Relaxed crystal structures

Ba3Tm2O6 (I4/mmm), relaxed in r2SCAN:
{"group": "I4/mmm", "cell": {"a": 4.312, "c": 21.449}, "sites": [["Ba", "2a", 0, 0, 0], ["Ba", "4e", 0, 0, 0.1825], ["Tm", "4e", 0, 0, 0.3984], ["O", "4e", 0, 0, 0.3017], ["O", "8g", 0, 0.5, 0.0834]]}

Ra3Tm2O6 (I4/mmm), relaxed in r2SCAN:
{"group": "I4/mmm", "cell": {"a": 4.354, "c": 22.208}, "sites": [["Ra", "2a", 0, 0, 0], ["Ra", "4e", 0, 0, 0.1826], ["Tm", "4e", 0, 0, 0.398], ["O", "4e", 0, 0, 0.3045], ["O", "8g", 0, 0.5, 0.0848]]}

Ra3Sc2O6 (I4/mmm), relaxed in r2SCAN:
{"group": "I4/mmm", "cell": {"a": 4.2, "c": 22.203}, "sites": [["Ra", "2a", 0, 0, 0], ["Ra", "4e", 0, 0, 0.1819], ["Sc", "4e", 0, 0, 0.3969], ["O", "4e", 0, 0, 0.3089], ["O", "8g", 0, 0.5, 0.0867]]}
